Relaxed structures: amorphous As29Ge22Se49

A learned potential made each cell by melting and quenching, and DFT then relaxed it at 0 K.

A cell of the glass, with its volume free (As28Ge22Se48), relaxed in r2SCAN+rVV10:
98
Lattice="13.9886 0 0 0 13.9886 0 0 0 13.9886" pbc="T T T"
Se 6.258 12.102 0.231
Se 12.505 4.689 0.345
Se 9.198 5.405 0.326
As 1.887 6.728 0.424
Se 11.139 8.495 0.421
Se 7.889 1.257 0.549
Ge 5.742 9.803 0.579
As 0.878 4.468 0.737
Se 1.644 0.731 0.939
Se 5.363 5.455 0.857
Ge 7.398 6.788 1.034
Ge 11.457 12.845 1.04
Se 11.717 1.186 1.301
Ge 3.385 2.516 1.344
Se 0.527 8.305 1.626
Se 9.544 11.758 1.849
Se 13.153 11.503 1.917
As 10.553 6.754 1.983
Ge 3.547 6.258 2.189
Ge 11.264 10.032 2.23
Se 2.714 11.491 2.442
Ge 7.032 1.817 2.688
Se 8.518 7.69 2.933
Se 5.828 9.408 2.931
Se 4.769 1.199 2.96
Se 7.843 4.025 3.159
As 0.486 4.064 3.153
Ge 2.048 9.33 3.187
As 2.826 4.471 3.798
As 4.068 8.04 3.759
As 13.668 6.277 4.149
Se 11.26 2.97 4.152
Se 11.269 8.908 4.215
Se 8.076 0.569 4.477
As 3.012 12.5 4.605
Se 0.928 1.186 4.971
As 0.652 11.887 5.193
As 6.854 4.344 5.314
Se 0.956 9.499 5.318
Ge 12.544 1.404 5.401
Se 11.434 13.267 5.378
As 1.836 6.061 5.503
Se 4.178 10.745 5.782
As 6.234 12.041 5.768
As 8.721 5.899 5.89
Ge 10.571 4.215 6.108
Ge 7.733 2.177 6.237
Ge 12.737 5.427 6.324
As 9.273 9.329 6.794
As 4.915 13.812 6.977
Se 0.813 4.462 7.065
Se 5.631 7.957 7.082
Ge 0.982 0.651 7.335
Se 9.683 2.576 7.584
Se 12.351 7.411 7.649
As 7.479 10.88 7.649
As 0.572 12.238 7.663
As 12.11 13.023 7.667
Se 12.815 1.715 7.806
Se 11.021 10.624 8.005
Se 6.558 1.165 8.071
Se 4.833 4.376 8.165
Se 8.609 5.818 8.291
Se 2.696 9.774 8.494
Se 2.609 1.897 8.565
Ge 4.279 6.658 8.61
As 1.943 7.488 8.603
Se 4.295 12.489 8.935
As 8.869 8.102 8.974
As 6.51 9.029 9.034
Ge 9.197 11.741 9.261
Se 9.558 13.955 9.751
Ge 12.545 6.684 9.917
Ge 3.241 0.272 10.214
Se 13.967 4.807 10.418
Ge 5.463 4.449 10.471
Se 5.358 6.859 10.762
As 2.101 10.321 10.777
Se 7.467 3.354 10.944
Se 13.419 8.58 11.037
As 1.73 7.848 11.1
Se 10.619 6.044 11.164
Se 8.792 10.749 11.32
Se 1.236 13.522 11.34
Se 11.218 2.33 11.518
As 5.236 0.365 11.665
As 4.407 10.546 11.674
Se 3.57 3.7 11.757
Ge 12.182 4.451 11.983
Ge 9.056 13.137 12.108
Se 11.713 12.762 12.574
As 0.961 1.515 12.799
Ge 12.499 1.037 13.035
As 4.146 12.605 13.099
As 4.814 2.276 13.199
Se 7.352 8.533 13.406
Ge 7.084 3.44 13.463
Se 3.609 9.38 13.655

A cell of the glass, with its volume free (As30Ge22Se50), relaxed in r2SCAN+rVV10:
102
Lattice="14.2797 0 0 0 14.2797 0 0 0 14.2797" pbc="T T T"
As 11.591 13.924 0.064
Ge 6.44 10.862 0.24
Se 13.631 0.86 0.378
Se 12.179 11.624 0.537
Se 5.12 12.86 0.469
As 0.513 6.756 0.665
Se 5.448 8.758 0.756
As 8.401 1.165 0.974
Se 6.563 4.329 0.955
As 2.918 5.934 0.953
Se 8.446 10.979 1.539
Se 13.36 5.104 1.651
Se 2.27 10.609 1.767
Ge 6.552 14.104 1.917
Ge 3.59 2.185 1.994
As 10.2 14.161 2.145
As 14.082 8.439 2.332
Se 10.171 3.933 2.419
Ge 14.238 0.425 2.619
As 7.852 3.014 2.594
Se 2.507 4.188 2.594
Ge 4.224 9.622 2.59
As 12.244 6.85 2.913
Se 13.897 12.436 3.13
Se 2.258 0.579 3.175
Ge 10.95 1.888 3.336
Ge 7.331 12.228 3.258
Se 5.406 1.373 3.369
Ge 1.973 11.964 3.848
Se 6.623 5.791 3.877
Se 13.231 2.132 3.952
Se 3.691 7.742 3.981
Ge 1.319 7.842 4.126
Se 11.049 9.974 4.06
Se 5.384 11.066 4.132
As 8.724 6.831 4.459
As 12.774 5.849 5.171
Se 9.613 1.841 5.335
Se 0.874 5.839 5.29
As 0.757 9.872 5.315
As 8.146 12.474 5.539
As 11.95 13.132 5.649
As 7.481 8.628 5.659
Ge 9.256 10.327 5.656
Ge 12.632 9.62 5.811
As 6.51 4.547 5.966
Se 2.954 2.577 6.443
Ge 5.422 13.709 6.49
As 9.824 14.051 6.547
As 8.806 5.451 6.593
Se 1.158 13.191 6.679
As 13.486 0.443 6.842
Se 12.088 7.506 6.787
Ge 3.105 0.319 7.324
Se 4.911 5.786 7.299
Ge 2.865 11.275 7.548
As 12.255 11.414 7.465
Se 1.372 9.383 7.558
Se 6.537 1.33 7.716
As 8.427 7.613 7.687
Se 10.067 10.593 7.909
Se 14.041 3.785 8.157
Se 6.002 12.072 8.358
As 3.553 3.05 8.741
Ge 6.418 6.852 8.794
Se 12.728 0.112 9.071
Se 10.387 3.283 9.268
Ge 6.823 14 9.402
Ge 12.613 2.448 9.507
Se 2.08 6.395 9.532
Se 2.527 0.979 9.564
As 1.516 4.048 9.753
Se 7.451 5.056 10.048
Se 3.055 11.317 10.042
Se 10.571 7.362 10.1
Se 9.126 13.877 10.093
Se 5.311 8.418 10.182
As 0.981 12.155 10.527
As 13.519 9.804 10.758
As 7.482 9.209 11.022
Se 11.609 11.187 11.076
Se 5.589 0.184 11.383
As 6.988 2.092 11.525
Ge 8.999 6.19 11.465
Ge 10.408 2.764 11.592
Ge 12.31 7.806 11.66
Ge 1.505 6.544 11.821
Se 12.769 2.396 11.873
Se 13.494 5.799 11.9
Se 4.626 4.841 12.14
As 8.993 0.773 12.217
Se 6.746 11.17 12.181
Se 2.261 8.739 12.486
Se 7.865 7.735 12.876
Se 1.247 12.233 12.869
Se 9.837 4.625 13.015
As 2.44 4.635 13.145
As 0.3 10.016 13.077
As 10.63 10.628 13.231
Ge 5.703 3.09 13.398
Se 11.521 8.457 13.814
Se 3.883 1.609 14.004

A cell of the glass, with its volume free (As28Ge22Se48), relaxed in r2SCAN+rVV10:
98
Lattice="14.0416 0 0 0 14.0416 0 0 0 14.0416" pbc="T T T"
Se 11.211 9.31 0.118
Se 10.332 2.466 0.341
As 0.203 4.147 0.615
As 4.12 0.785 0.69
As 6.292 9.255 0.741
As 2.98 11.038 0.713
Ge 12.675 2.291 0.804
As 2.197 13.364 1.244
Se 4.275 4.145 1.427
Se 11.008 5.618 1.437
Ge 4.016 6.516 1.486
Se 1.718 7.112 1.61
Se 0.904 10.525 1.938
Se 11.699 12.577 1.923
Ge 1.573 2.395 1.983
Se 7.865 13.163 2.023
As 7.257 7.502 2.242
Se 4.779 10.332 2.311
As 13.231 5.42 2.446
As 13.396 1.457 2.988
Ge 9.894 13.453 3.218
Se 7.349 3.807 3.353
Se 12.192 8.882 3.411
As 6.477 0.32 3.476
As 5.207 7.192 3.585
Se 8.237 9.227 3.622
Se 2.827 13.408 3.766
Ge 11.934 11.189 3.855
Se 10.125 1.641 4.043
Ge 1.534 11.446 4.042
Se 1.74 4.013 4.054
As 13.288 3.597 4.184
Ge 10.177 8.162 4.506
Se 10.468 5.798 4.609
As 5.67 4.98 4.696
As 7.894 2.032 4.91
Se 9.975 11.862 5.029
As 3.119 9.906 5.126
Se 13.621 11.841 5.387
Se 6.227 12.661 5.374
Se 1.827 7.945 5.505
Se 4.759 2.121 5.787
As 0.723 0.948 6.006
Ge 2.455 2.72 6.038
As 7.37 5.984 6.237
As 4.329 13.841 6.469
As 13.856 8.593 6.684
Ge 11.146 6.326 6.849
Se 10.341 8.574 6.848
Se 5.702 8.761 6.841
Ge 8.444 3.845 7.074
Se 2.902 11.222 7.181
Se 13.474 6.28 7.262
Se 9.365 0.323 7.469
Ge 7.454 12.94 7.594
As 13.217 1.913 7.667
Se 2.436 4.426 7.711
As 5.917 6.717 8.072
Se 8.5 10.901 8.171
As 0.56 13.967 8.264
Se 10.309 4.832 8.403
Ge 4.189 9.633 8.408
Se 5.497 13.703 8.632
As 0.823 9.405 8.884
Ge 0.917 3.102 8.977
Se 2.696 7.956 9.127
Se 7.232 3.101 9.155
Se 2.295 1.145 9.437
Ge 8.858 1.442 9.533
Se 7.755 7.351 9.55
Ge 7.383 9.659 9.897
As 11.388 7.899 10.335
Se 10.903 2.19 10.443
Se 5.205 10.411 10.424
Ge 13.841 8.024 10.635
Se 13.799 4.119 10.775
Se 8.009 13.671 10.964
Se 11.385 11.907 11.198
As 1.123 6.023 11.287
As 3.446 13.487 11.626
Se 3.85 3.438 11.746
Ge 6.048 1.152 11.785
Se 10.925 6.159 11.904
Ge 10.688 9.698 11.88
Se 8.301 9.842 12.085
Se 0.73 9.15 12.532
As 9.747 12.982 12.547
Ge 10.945 1.087 12.558
Se 1.599 12.487 12.62
As 2.684 1.537 12.808
Se 6.505 6.109 12.865
Se 13.2 0.705 13.107
Se 5.312 13.141 13.335
Ge 5.444 4.062 13.406
Ge 0.454 6.946 13.52
As 4.782 7.671 13.494
Se 7.134 2.425 13.553
Ge 11.97 7.049 13.85

A cell of the glass, with its volume free (As30Ge22Se50), relaxed in r2SCAN+rVV10:
102
Lattice="14.3446 0 0 0 14.3446 0 0 0 14.3446" pbc="T T T"
Se 5.601 3.983 0.2
As 1.88 7.094 0.336
Ge 4.911 8.357 0.258
Se 0.617 10.924 0.683
Se 8.041 10.342 0.764
Ge 10.003 9.023 1.147
As 12.425 1.687 1.202
As 9.418 6.573 1.159
Se 4.6 10.506 1.318
Ge 7.723 0.738 1.384
Se 14.208 3.203 1.544
Se 3.845 6.602 1.625
Ge 0.947 8.85 1.787
As 13.202 13.689 1.802
Se 5.585 14.184 1.897
Se 8.511 2.924 1.99
Se 9.623 13.863 2.148
Se 13.236 7.817 2.437
As 1.23 14.042 2.437
Se 7.418 6.679 2.502
Ge 10.429 1.694 2.739
Se 10.507 10.24 3.137
Ge 0.945 1.954 3.281
Se 11.677 5.054 3.665
Se 2.105 9.585 3.729
As 12.709 9.632 3.948
Se 3.126 2.612 4.01
Se 12.562 13.218 4.102
Ge 5.774 14.007 4.234
As 8.903 7.133 4.361
Se 7.399 12.329 4.634
As 0.596 13.011 4.596
As 1.014 5.555 4.69
Se 6.455 1.819 4.92
As 4.572 6.575 5.017
Ge 2.349 7.615 4.981
Se 13.891 2.238 5.168
Se 3.756 13.305 5.23
Se 10.434 1.767 5.305
Se 7.808 9.034 5.325
Ge 13.015 6.127 5.418
Ge 10.459 4.242 5.526
As 11.828 8.266 5.846
Ge 2.905 1.128 5.939
Se 8.368 5.299 5.898
Ge 8.225 1.093 6.281
Ge 5.871 8.181 6.349
As 0.558 0.469 6.374
Se 10.205 12.263 6.85
Se 1.729 4.884 6.896
Se 0.578 10.526 6.913
As 7.931 12.998 6.889
As 4.151 5.226 7.042
Se 4.569 10.086 6.955
Se 12.077 4.726 7.196
As 1.667 8.451 7.225
Se 4.134 1.902 7.761
As 12.909 9.452 7.754
Se 7.866 2.665 8.006
Se 6.565 7.101 8.366
As 14.151 7.294 8.365
As 3.421 9.056 8.824
As 9.999 3.071 9.04
As 4.339 6.721 9.053
Ge 10.445 12.248 9.261
Se 9.258 8.974 9.367
Se 2.338 13.525 9.36
As 14.274 4.204 9.518
Ge 7.281 10.475 9.512
Se 0.467 1.937 9.562
Se 12.118 13.934 9.555
Ge 2.933 1.545 9.932
Se 9.033 4.948 10.199
As 11.161 10.1 10.204
Se 8.329 12.656 10.212
Se 0.895 7.693 10.49
Se 6.172 2.702 10.908
As 9.76 1.652 11.076
As 12.356 4.644 11.19
Se 14.235 11.128 11.185
Ge 1.121 5.354 11.314
Ge 1.548 12.846 11.451
Se 6.069 9.662 11.624
Ge 12.855 13.035 11.657
As 8.282 3.449 11.952
Se 3.381 5.054 12.012
Se 11.766 2.512 12.128
As 10.041 10.695 12.364
Se 10.703 7.284 12.518
Se 0.161 0.031 12.706
Se 3.514 12.371 12.655
Se 13.852 5.184 13.046
As 3.042 8.493 12.967
Ge 5.619 2.069 13.109
Se 11.082 12.731 13.173
As 8.475 6.755 13.265
Se 7.449 0.548 13.381
Se 3.355 1.482 13.534
Ge 7.12 8.802 13.525
As 11.603 9.237 13.611
Ge 2.819 10.644 14.099
As 3.22 3.828 14.167

A cell of the glass, with its volume free (As28Ge22Se48), relaxed in r2SCAN+rVV10:
98
Lattice="14.1647 0 0 0 14.1647 0 0 0 14.1647" pbc="T T T"
Ge 2.627 9.22 0.157
Se 2.88 2.88 0.262
Se 7.78 11.539 0.251
As 3.127 6.809 0.597
Se 6.765 7.916 0.609
As 10.061 12.147 0.716
Ge 0.377 9.967 0.839
As 0.677 1.983 0.95
As 14.05 4.366 0.987
As 11.588 4.145 1.054
Ge 4.29 1.242 1.288
Se 0.829 12.271 1.319
Se 10.6 7.717 1.52
Se 3.966 10.631 1.593
As 9.679 0.229 1.872
As 6.447 2.219 2.105
Ge 5.362 8.749 2.299
Se 11.95 0.548 2.566
Se 10.174 10.937 2.819
Se 3.758 7.123 2.879
Se 3.024 0.245 3.048
Se 5.599 4.202 3.089
Se 0.482 9.296 3.133
As 2.241 4.061 3.345
Se 14.163 4.942 3.337
As 1.793 11.282 3.251
As 1.199 1.78 3.36
As 10.832 6.412 3.535
Ge 9.114 12.853 3.719
Se 6.721 9.632 4.006
As 8.405 6.433 4.131
Se 6.777 12.94 4.114
Ge 6.826 1.168 4.308
Ge 12.037 14.021 4.853
As 11.128 8.423 4.981
Se 8.848 2.217 5.102
Ge 4.921 3.752 5.384
Se 13.6 12.266 5.406
Se 2.665 4.438 5.675
Ge 8.345 4.504 5.676
As 5.741 8.341 5.811
Se 3.482 9.21 5.841
Se 10.034 13.272 5.837
Se 5.146 1.458 5.922
Se 13.055 7.544 6.073
Se 12.896 1.606 6.204
As 9.225 7.461 6.287
Se 2.279 14.099 6.812
Se 6.308 4.899 6.905
As 10.257 5.327 6.942
Ge 14.112 13.906 7.052
As 7.111 9.965 7.232
Se 11.227 10.319 7.884
Ge 3.696 9.826 8.121
Se 5.457 11.429 8.088
Ge 12.989 8.581 8.289
Se 0.698 6.027 8.713
Ge 2.66 0.874 8.938
Se 3.395 3.124 8.907
Se 1.694 10.836 8.892
As 8.444 2.032 9.012
Se 4.264 7.789 9.23
Se 13.304 13.374 9.239
As 8.719 13.669 9.298
Ge 9.618 5.354 9.389
Ge 7.698 8.751 9.357
Se 10.75 2.135 9.684
Ge 10.078 9.28 9.657
Se 7.492 6.442 9.781
Ge 1.578 4.193 9.973
Se 11.277 7.21 9.99
Se 4.362 13.867 10.055
Ge 2.117 7.28 10.153
Ge 0.654 0.669 10.348
Se 14.016 2.861 10.88
Ge 1.478 9.558 10.898
As 10.483 0.055 10.961
As 7.186 13.4 11.207
Se 6.543 9.603 11.266
As 8.061 2.663 11.382
Se 13.499 10.331 11.533
Se 10.291 10.744 11.568
Se 5.816 3.411 11.668
Se 2.584 5.535 11.71
Ge 8.027 11.265 12.034
As 3.49 0.844 12.08
Ge 9.865 4.328 12.14
Se 3.267 10.256 12.289
Se 1.386 13.725 12.283
As 8.65 0.615 12.619
As 5.201 6.805 13.339
Se 11.386 2.633 13.381
Se 13.686 7.064 13.584
As 12.695 9.259 13.56
Se 4.822 13.834 13.692
As 6.015 4.428 13.869
As 11.347 6.304 13.88
Se 8.31 5.008 14.026

A cell of the glass, with its volume free (As30Ge22Se50), relaxed in r2SCAN+rVV10:
102
Lattice="14.2542 0 0 0 14.2542 0 0 0 14.2542" pbc="T T T"
As 7.842 1.796 0.045
Ge 9.075 5.63 0.171
As 9.328 8.111 0.226
As 7.109 8.931 0.868
Se 5.502 7.119 1.028
As 3.401 4.432 1.143
Se 13.15 1.669 1.159
As 1.17 11.976 1.315
Ge 12.078 3.837 1.396
As 2.497 9.818 1.623
As 4.953 1.275 1.89
Ge 13.962 7.208 1.923
As 2.453 1.416 2.025
Ge 8.285 4.153 2.095
Ge 4.659 13.08 2.055
As 10.281 11.252 2.169
Se 13.935 4.869 2.498
As 12.548 10.244 2.512
Se 11.81 7.975 2.727
Se 10.365 3.168 2.894
Se 10.963 13.459 2.918
As 2.396 13.254 2.974
Se 1.343 8.438 3.174
Se 7.618 8.938 3.227
Ge 6.379 2.887 3.336
Se 4.534 4.54 3.331
Ge 6.029 6.653 3.355
As 5.571 10.196 3.43
Se 6.455 12.403 3.442
Se 8.113 5.644 4.019
Se 13.928 0.401 4.466
Se 8.579 0.797 4.499
Se 12.876 10.749 4.885
Ge 12.241 13.021 4.897
Se 4.605 7.419 5.161
Se 3.068 10.754 5.249
Se 8.852 11.144 5.267
Se 1.21 5.637 5.645
As 6.614 1.43 5.752
As 5.191 9.684 5.809
Se 3.206 0.308 6.122
Ge 8.953 13.315 6.117
Se 10.95 4.622 6.279
As 13.773 7.107 6.44
As 0.824 0.653 6.616
Se 8.134 7.74 6.658
Se 3.673 3.56 6.75
As 7.404 3.49 6.974
Ge 2.883 12.369 6.979
Se 11.19 13.633 6.975
As 0.756 9.155 7.119
Ge 9.77 9.786 7.169
Se 7.045 13.784 7.421
As 9.801 2.927 7.591
Se 0.598 12.703 7.598
As 2.245 5.123 7.744
Se 2.782 8.268 8.075
As 10.812 6.114 8.198
Ge 7.146 8.657 8.474
Ge 13.247 6.021 8.647
Se 0.093 3.837 8.652
Se 4.38 11.905 8.753
Ge 4.115 2.27 8.866
Se 8.099 10.616 9.061
Se 6.571 3.016 9.209
Ge 14.042 9.362 9.368
Se 9.76 4.42 9.537
Se 12.053 10.69 9.471
Se 5.647 7.391 9.72
Ge 3.253 9.997 9.687
Se 9.09 14.079 9.892
Se 1.395 0.931 10.346
Se 3.539 4.148 10.463
Se 14 7.266 10.524
Se 1.215 10.836 10.539
As 7.118 0.919 10.623
Se 12.112 1.948 10.675
Ge 1.398 3.303 10.727
Se 10.717 7.544 11.312
As 4.905 9.083 11.352
As 13.659 0.337 11.554
Ge 11.316 9.841 11.567
Ge 10.261 0.874 11.711
As 8.453 2.505 12.02
As 8.462 7.977 12.166
Se 9.396 11.034 12.315
Se 7.836 5.666 12.37
Se 3.542 7.583 12.551
Se 0.474 3.991 12.768
Se 12.822 10.554 13.296
Ge 0.195 1.711 13.448
Ge 1.758 9.219 13.488
As 2.354 12.697 13.526
Se 11.244 4.823 13.683
As 5.432 1.647 13.753
As 2.46 0.91 13.876
Se 5.201 4.058 13.919
Se 0.161 7.408 13.887
As 10.582 0 14.008
Ge 10.906 11.786 14.034
Se 4.664 12.226 14.057
Se 8.245 13.672 14.131
